Relaxed structures from a DFT study of Au on Si's site next to N on Si's site in Si (Fd-3m)

They can include metastable forms, forms that only their symmetry keeps from distorting, and reference structures, such as a clean host or a free molecule. Many lattices were held, and may come from another functional. Learned potentials proposed many of the starting structures, and made any amorphous part.

A supercell with the defect (1 Au, 1 N and 214 Si atoms, net moment 2 μB), relaxed in r2SCAN:
216
Lattice="16.3327 0 0 0 0 16.3327 0 -16.3327 0" pbc="T T T"
Si 0.681 -15.656 0.683
Si 6.12 -15.656 0.689
Si 11.563 -15.655 0.691
Si 3.399 -12.937 0.683
Si 8.844 -12.931 0.684
Si 14.291 -12.927 0.691
Si 0.683 -10.2 0.688
Si 6.125 -10.21 0.678
Si 11.57 -10.207 0.681
Si 3.405 -7.487 0.665
Si 8.85 -7.486 0.676
Si 14.297 -7.482 0.683
Si 0.684 -4.764 0.675
Si 6.129 -4.764 0.665
Si 11.577 -4.762 0.678
Si 3.403 -2.044 0.677
Si 8.839 -2.046 0.69
Si 14.294 -2.044 0.68
Si 10.202 -14.292 2.049
Si 15.654 -14.296 2.047
Si 7.483 -11.572 2.045
Si 12.929 -11.565 2.049
Si 4.762 -8.852 2.036
Si 10.211 -8.846 2.042
Si 15.654 -8.838 2.049
Si 2.046 -6.131 2.03
Si 7.492 -6.124 2.034
Si 12.938 -6.118 2.046
Si 4.772 -3.407 2.031
Si 15.658 -3.404 2.041
Si 2.043 -0.686 2.043
Si 12.934 -0.685 2.045
Si 4.754 -14.298 2.053
Si 2.036 -11.591 2.058
Si 10.233 -3.401 2.054
Si 7.476 -0.687 2.054
Si 3.395 -15.666 3.42
Si 8.842 -15.658 3.41
Si 14.293 -15.657 3.404
Si 0.683 -12.974 3.444
Si 6.123 -12.938 3.407
Si 11.568 -12.932 3.408
Si 3.405 -10.223 3.403
Si 8.85 -10.212 3.403
Si 14.297 -10.206 3.407
Si 0.689 -7.479 3.411
Si 6.134 -7.495 3.394
Si 11.577 -7.487 3.402
Si 3.42 -4.78 3.383
Si 8.862 -4.767 3.399
Si 14.303 -4.76 3.414
Si 0.689 -2.052 3.406
Si 6.114 -2.051 3.416
Si 11.613 -2.049 3.441
Si 2.065 -3.426 4.743
Si 2.029 -14.368 4.837
Si 7.478 -14.3 4.775
Si 12.934 -14.294 4.765
Si 4.757 -11.588 4.773
Si 10.208 -11.571 4.77
Si 15.655 -11.573 4.764
Si 2.046 -8.859 4.759
Si 7.492 -8.854 4.765
Si 12.938 -8.842 4.77
Si 4.777 -6.136 4.753
Si 10.228 -6.121 4.767
Si 15.664 -6.109 4.779
Si 7.499 -3.408 4.757
Si 13.009 -3.394 4.835
Si 4.747 -0.693 4.784
Si 10.213 -0.687 4.763
Si 15.656 -0.684 4.762
Si 6.11 -15.665 6.135
Si 11.571 -15.658 6.12
Si 3.391 -12.957 6.139
Si 8.846 -12.939 6.13
Si 14.299 -12.936 6.122
Si 0.684 -10.216 6.127
Si 6.127 -10.224 6.126
Si 11.577 -10.211 6.127
Si 3.419 -7.507 6.11
Si 8.862 -7.49 6.122
Si 14.303 -7.475 6.13
Si 0.712 -4.751 6.138
Si 6.146 -4.78 6.11
Si 11.595 -4.756 6.133
Si 3.387 -2.075 6.141
Si 8.853 -2.046 6.126
Si 0.667 -15.779 6.233
Si 14.417 -2.031 6.23
Si 4.693 -14.368 7.501
Si 10.213 -14.298 7.489
Si 15.649 -14.309 7.494
Si 2.037 -11.582 7.493
Si 7.472 -11.593 7.494
Si 12.937 -11.577 7.488
Si 4.77 -8.858 7.483
Si 10.233 -8.833 7.488
Si 15.658 -8.848 7.485
Si 2.066 -6.145 7.462
Si 7.499 -6.131 7.481
Si 13.009 -6.053 7.495
Si 4.786 -3.424 7.463
Si 10.219 -3.402 7.488
Si 7.487 -0.686 7.486
Si 12.942 -0.682 7.487
Si 15.979 -3.249 7.637
Si 1.89 -1.005 7.638
N 0.985 -2.344 8.541
Si 8.845 -15.656 8.848
Si 14.234 -15.605 8.829
Si 6.085 -12.973 8.848
Si 3.402 -10.214 8.846
Si 8.838 -10.198 8.844
Si 14.294 -10.209 8.846
Si 0.688 -7.482 8.837
Si 6.114 -7.474 8.838
Si 11.612 -7.447 8.841
Si 8.853 -4.764 8.844
Si 3.387 -4.747 8.814
Si 6.122 -2.049 8.84
Si 11.579 -2.039 8.85
Si 3.295 -15.779 8.861
Si 0.674 -12.945 8.855
Si 11.554 -12.918 8.851
Si 14.417 -4.657 8.857
Si 1.889 -3.246 9.881
Si 2.036 -14.308 10.213
Si 7.481 -14.295 10.208
Si 12.909 -14.274 10.224
Si 4.764 -11.571 10.208
Si 10.195 -11.556 10.211
Si 15.651 -11.572 10.21
Si 2.042 -8.845 10.202
Si 7.476 -8.834 10.204
Si 12.934 -8.842 10.204
Si 4.746 -6.104 10.196
Si 10.214 -6.125 10.203
Si 15.656 -6.124 10.203
Si 7.487 -3.402 10.201
Si 12.946 -3.397 10.206
Si 4.766 -0.682 10.206
Si 10.21 -0.68 10.208
Au 15.607 -0.633 10.253
Si 0.669 -4.655 11.443
Si 3.297 -2.028 11.444
Si 6.123 -15.654 11.569
Si 0.699 -15.604 11.624
Si 11.552 -15.644 11.578
Si 3.406 -12.934 11.564
Si 8.835 -12.924 11.57
Si 14.281 -12.918 11.577
Si 0.681 -10.207 11.566
Si 6.12 -10.2 11.563
Si 11.563 -10.197 11.567
Si 3.395 -7.47 11.556
Si 8.842 -7.478 11.561
Si 14.293 -7.484 11.565
Si 6.111 -4.754 11.557
Si 11.575 -4.766 11.56
Si 14.24 -2.055 11.618
Si 8.846 -2.042 11.565
Si 4.763 -14.292 12.929
Si 10.193 -14.285 12.936
Si 15.635 -14.274 12.948
Si 2.038 -11.574 12.924
Si 7.477 -11.561 12.93
Si 12.923 -11.556 12.934
Si 4.755 -8.836 12.922
Si 10.202 -8.837 12.928
Si 15.654 -8.841 12.924
Si 2.031 -6.05 12.852
Si 7.479 -6.113 12.921
Si 12.934 -6.122 12.925
Si 4.693 -3.388 12.853
Si 10.215 -3.399 12.921
Si 15.652 -3.395 12.914
Si 2.041 -0.679 12.92
Si 7.482 -0.682 12.926
Si 12.91 -0.663 12.948
Si 0.683 -7.445 14.248
Si 6.087 -2.043 14.249
Si 3.407 -15.656 14.292
Si 8.835 -15.653 14.298
Si 14.281 -15.644 14.305
Si 0.675 -12.918 14.304
Si 6.119 -12.928 14.293
Si 11.563 -12.926 14.295
Si 3.399 -10.206 14.283
Si 8.844 -10.204 14.29
Si 14.291 -10.197 14.294
Si 6.123 -7.482 14.283
Si 11.568 -7.48 14.289
Si 3.392 -4.75 14.265
Si 8.848 -4.759 14.282
Si 14.299 -4.766 14.285
Si 0.676 -2.036 14.281
Si 11.556 -2.038 14.303
Si 2.038 -14.296 15.649
Si 2.036 -8.83 15.628
Si 7.483 -8.843 15.649
Si 4.758 -6.116 15.633
Si 10.208 -6.118 15.649
Si 15.655 -6.123 15.647
Si 2.038 -3.397 15.642
Si 7.473 -3.396 15.627
Si 12.937 -3.4 15.644
Si 7.478 -14.29 15.659
Si 12.923 -14.286 15.665
Si 4.756 -11.568 15.653
Si 10.203 -11.565 15.655
Si 15.647 -11.557 15.663
Si 12.929 -8.838 15.655
Si 4.766 -0.684 15.651
Si 10.195 -0.679 15.664
Si 15.651 -0.679 15.651

A supercell with the defect (1 Au, 1 N and 62 Si atoms, net moment 2 μB), relaxed in r2SCAN:
64
Lattice="10.8884 0 0 0 0 10.8885 0 -10.8885 0" pbc="T T T"
Si 6.119 -4.668 0.568
Si 8.755 -2.03 0.563
Si 0.661 -10.199 0.691
Si 6.142 -10.154 0.742
Si 3.391 -7.465 0.69
Si 8.839 -7.485 0.662
Si 0.676 -4.754 0.662
Si 3.342 -2.06 0.74
Si 10.19 -8.836 2.046
Si 2.034 -6.098 2.046
Si 7.476 -6.083 1.976
Si 4.765 -3.395 2.025
Si 10.168 -3.39 1.979
Si 7.484 -0.685 2.033
Si 4.743 -8.819 2.067
Si 2.015 -0.664 2.067
Si 3.392 -10.2 3.421
Si 8.845 -10.218 3.412
Si 0.685 -7.485 3.399
Si 6.127 -7.465 3.423
Si 3.421 -4.757 3.405
Si 8.86 -4.776 3.365
Si 0.667 -2.053 3.418
Si 6.128 -2.051 3.398
Si 7.507 -3.427 4.735
Si 7.47 -8.902 4.804
Si 2.037 -8.837 4.78
Si 4.757 -6.101 4.785
Si 10.217 -6.132 4.756
Si 2.105 -3.394 4.802
Si 4.767 -0.679 4.756
Si 10.191 -0.698 4.782
Si 0.672 -10.218 6.128
Si 3.423 -7.489 6.132
Si 8.857 -7.52 6.116
Si 0.719 -4.777 6.113
Si 6.156 -4.755 6.139
Si 8.835 -2.082 6.138
Si 6.11 -10.326 6.221
Si 3.52 -2.031 6.215
Si 4.764 -8.868 7.497
Si 10.168 -8.902 7.502
Si 7.504 -6.156 7.467
Si 2.109 -6.086 7.493
Si 10.238 -3.427 7.466
Si 2.051 -0.687 7.487
Si 5.089 -3.245 7.631
Si 7.345 -0.996 7.626
N 6.433 -2.333 8.538
Si 3.34 -10.156 8.83
Si 0.659 -7.464 8.845
Si 6.126 -7.499 8.848
Si 8.831 -4.752 8.815
Si 0.687 -2.052 8.844
Si 8.752 -10.326 8.861
Si 3.516 -4.672 8.851
Si 7.339 -3.243 9.883
Si 7.478 -8.867 10.209
Si 2.014 -8.82 10.227
Si 4.767 -6.125 10.206
Si 10.185 -6.098 10.213
Si 2.06 -3.398 10.205
Si 10.216 -0.681 10.205
Au 4.698 -0.633 10.274

A supercell with the defect (1 Au, 1 N and 62 Si atoms, net moment 2 μB), relaxed in HSE06:
64
Lattice="10.8884 0 0 0 0 10.8885 0 -10.8885 0" pbc="T T T"
Si 6.12 -4.668 0.566
Si 8.754 -2.031 0.561
Si 0.659 -10.198 0.691
Si 3.391 -7.465 0.691
Si 8.839 -7.484 0.661
Si 0.676 -4.754 0.661
Si 3.335 -2.062 0.747
Si 6.145 -10.148 0.752
Si 10.189 -8.835 2.046
Si 2.034 -6.099 2.046
Si 7.476 -6.083 1.975
Si 4.767 -3.395 2.025
Si 10.168 -3.389 1.978
Si 7.485 -0.688 2.033
Si 4.743 -8.815 2.072
Si 2.012 -0.661 2.07
Si 3.391 -10.199 3.423
Si 8.844 -10.219 3.412
Si 0.684 -7.486 3.399
Si 6.127 -7.463 3.426
Si 3.421 -4.757 3.404
Si 8.86 -4.777 3.364
Si 0.665 -2.053 3.419
Si 6.128 -2.051 3.399
Si 7.508 -3.427 4.733
Si 7.469 -8.904 4.805
Si 2.036 -8.837 4.781
Si 4.759 -6.099 4.786
Si 10.217 -6.132 4.755
Si 2.107 -3.393 4.802
Si 4.767 -0.68 4.756
Si 10.19 -0.697 4.783
Si 0.672 -10.219 6.129
Si 3.423 -7.489 6.132
Si 8.857 -7.523 6.115
Si 0.72 -4.778 6.111
Si 6.158 -4.755 6.139
Si 8.834 -2.084 6.139
Si 6.111 -10.33 6.223
Si 3.522 -2.032 6.216
Si 4.766 -8.866 7.495
Si 10.167 -8.903 7.503
Si 7.506 -6.157 7.465
Si 2.109 -6.085 7.493
Si 10.24 -3.427 7.464
Si 2.051 -0.689 7.486
Si 5.095 -3.245 7.631
Si 7.344 -1.004 7.628
N 6.435 -2.338 8.538
Si 3.332 -10.149 8.826
Si 0.657 -7.462 8.844
Si 6.126 -7.498 8.847
Si 8.831 -4.753 8.812
Si 0.686 -2.052 8.844
Si 8.75 -10.329 8.861
Si 3.518 -4.671 8.851
Si 7.34 -3.245 9.877
Si 7.479 -8.866 10.208
Si 2.011 -8.816 10.227
Si 4.767 -6.125 10.205
Si 10.184 -6.097 10.211
Si 2.059 -3.398 10.204
Si 10.216 -0.681 10.205
Au 4.699 -0.629 10.273

A supercell with the defect (1 Au, 1 N and 62 Si atoms, net moment 2 μB), relaxed in PBEsol:
64
Lattice="10.8884 0 0 0 0 10.8885 0 -10.8885 0" pbc="T T T"
Si 6.118 -4.663 0.569
Si 8.751 -2.022 0.565
Si 0.663 -10.2 0.692
Si 6.113 -10.179 0.701
Si 3.386 -7.459 0.694
Si 8.837 -7.488 0.663
Si 0.669 -4.751 0.661
Si 3.362 -2.051 0.718
Si 10.189 -8.835 2.048
Si 7.471 -6.083 1.974
Si 4.758 -3.393 2.024
Si 10.161 -3.385 1.978
Si 7.472 -0.671 2.027
Si 4.74 -8.83 2.054
Si 2.029 -6.088 2.051
Si 2.021 -0.674 2.059
Si 3.389 -10.201 3.416
Si 8.844 -10.217 3.413
Si 0.685 -7.484 3.398
Si 6.126 -7.472 3.416
Si 3.423 -4.754 3.41
Si 8.857 -4.777 3.364
Si 0.671 -2.058 3.415
Si 6.128 -2.049 3.394
Si 7.502 -3.425 4.737
Si 7.467 -8.901 4.807
Si 2.035 -8.837 4.781
Si 4.753 -6.105 4.786
Si 10.215 -6.129 4.758
Si 2.109 -3.389 4.809
Si 4.767 -0.676 4.754
Si 10.193 -0.703 4.78
Si 0.67 -10.216 6.129
Si 3.422 -7.493 6.134
Si 8.855 -7.515 6.117
Si 0.721 -4.777 6.115
Si 6.147 -4.748 6.144
Si 8.833 -2.081 6.14
Si 6.11 -10.323 6.223
Si 3.519 -2.023 6.219
Si 4.759 -8.87 7.503
Si 10.165 -8.9 7.506
Si 2.113 -6.086 7.498
Si 7.499 -6.15 7.472
Si 10.236 -3.426 7.47
Si 2.055 -0.674 7.498
Si 5.078 -3.225 7.642
Si 7.345 -0.982 7.627
N 6.423 -2.304 8.55
Si 0.666 -7.469 8.845
Si 6.125 -7.501 8.85
Si 8.827 -4.748 8.823
Si 0.691 -2.052 8.844
Si 8.75 -10.323 8.861
Si 3.38 -10.18 8.857
Si 3.517 -4.666 8.852
Si 7.33 -3.227 9.894
Si 7.473 -8.871 10.215
Si 2.027 -8.831 10.229
Si 4.767 -6.125 10.207
Si 10.184 -6.103 10.219
Si 2.06 -3.398 10.211
Au 4.763 -0.731 10.207
Si 10.218 -0.679 10.204

A supercell with the defect (1 Au, 1 N and 62 Si atoms, net moment 2 μB), relaxed in RPBE:
64
Lattice="10.8884 0 0 0 0 10.8885 0 -10.8885 0" pbc="T T T"
Si 6.121 -4.666 0.569
Si 8.754 -2.03 0.565
Si 0.66 -10.198 0.692
Si 6.138 -10.158 0.736
Si 3.389 -7.462 0.691
Si 8.837 -7.485 0.662
Si 0.674 -4.752 0.662
Si 3.341 -2.061 0.741
Si 10.188 -8.834 2.047
Si 2.032 -6.094 2.048
Si 7.473 -6.083 1.975
Si 4.765 -3.395 2.026
Si 10.166 -3.387 1.979
Si 7.483 -0.682 2.034
Si 4.742 -8.821 2.065
Si 2.013 -0.666 2.068
Si 3.391 -10.2 3.42
Si 8.844 -10.216 3.414
Si 0.685 -7.484 3.398
Si 6.127 -7.465 3.421
Si 3.421 -4.755 3.406
Si 8.86 -4.777 3.364
Si 0.667 -2.056 3.418
Si 6.128 -2.05 3.398
Si 7.506 -3.427 4.735
Si 7.467 -8.9 4.804
Si 2.035 -8.837 4.782
Si 4.754 -6.103 4.785
Si 10.216 -6.131 4.757
Si 2.106 -3.391 4.804
Si 4.767 -0.678 4.756
Si 10.192 -0.699 4.78
Si 0.67 -10.217 6.129
Si 3.423 -7.491 6.133
Si 8.857 -7.519 6.116
Si 0.721 -4.778 6.114
Si 6.153 -4.756 6.139
Si 8.837 -2.081 6.136
Si 6.113 -10.322 6.22
Si 3.519 -2.032 6.215
Si 4.763 -8.869 7.498
Si 10.167 -8.901 7.505
Si 7.503 -6.155 7.469
Si 2.111 -6.086 7.496
Si 10.237 -3.427 7.467
Si 2.05 -0.685 7.488
Si 5.08 -3.244 7.629
Si 7.351 -0.984 7.62
N 6.427 -2.319 8.543
Si 3.345 -10.16 8.833
Si 0.66 -7.463 8.843
Si 6.125 -7.499 8.849
Si 8.83 -4.752 8.819
Si 3.517 -4.67 8.849
Si 0.687 -2.052 8.845
Si 8.752 -10.324 8.859
Si 7.34 -3.241 9.892
Si 7.477 -8.868 10.21
Si 2.016 -8.822 10.227
Si 4.767 -6.125 10.206
Si 10.185 -6.1 10.216
Si 2.06 -3.399 10.206
Au 4.728 -0.676 10.243
Si 10.216 -0.68 10.205
